Relaxed point defects in Bi2Te2Se (R-3m)

Each is one defect in a periodic cell, named by the atoms that it adds and removes. Nearby atoms may have rearranged, and its site needn't be the most stable one. Unless it was free, the lattice is the bulk crystal's, which may come from another functional.

One interstitial Ag atom (AgBi20Se10Te20, charge +1), relaxed in r2SCAN+rVV10:
51
Lattice="10.7565 -3.7261 0 -4.3026 2.4841 -10.3111 0 14.9046 0" pbc="T T T"
Bi 6.471 8.708 -8.579
Bi 6.453 1.221 -8.469
Bi 4.307 4.939 -8.498
Bi 0.012 4.983 -8.469
Bi -2.172 8.634 -8.475
Bi 2.128 8.727 -8.481
Bi 4.28 12.446 -8.484
Bi 0.025 12.463 -8.49
Bi -2.109 16.179 -8.504
Bi 2.161 1.261 -8.446
Te -2.153 11.181 -6.755
Te 6.451 11.221 -6.752
Te 4.295 0.009 -6.695
Te -2.159 3.734 -6.712
Te 2.147 3.745 -6.704
Te 6.434 3.718 -6.707
Te 4.277 7.441 -6.737
Te -0.02 7.462 -6.709
Te 2.129 11.2 -6.707
Te -0.011 14.923 -6.705
Ag 6.453 8.714 -5.166
Te 6.481 -1.194 -3.624
Te 0.006 2.501 -3.632
Te 4.315 2.517 -3.623
Te 8.618 2.512 -3.64
Te 2.169 6.227 -3.632
Te 6.462 6.206 -3.576
Te 0.027 9.958 -3.628
Te 4.306 9.972 -3.577
Te 8.633 9.987 -3.595
Te 2.178 13.688 -3.629
Bi 2.145 1.262 -1.868
Bi 6.457 1.302 -1.862
Bi -0.006 4.982 -1.89
Bi 8.634 4.979 -1.853
Bi 0.027 12.427 -1.852
Bi 4.334 12.521 -1.86
Bi 8.603 -2.418 -1.832
Bi 4.262 4.973 -1.827
Bi 2.128 8.686 -1.845
Bi 6.443 8.72 -1.762
Se 0.005 0.013 -0.014
Se 4.31 0.019 -0.017
Se 8.607 0.02 -0.011
Se 2.148 3.744 -0.008
Se 6.456 3.754 -0.01
Se 0.001 7.469 -0.019
Se 4.318 7.484 -0.005
Se 8.611 7.471 -0.012
Se 2.139 11.189 -0.017
Se 6.457 11.196 -0.003
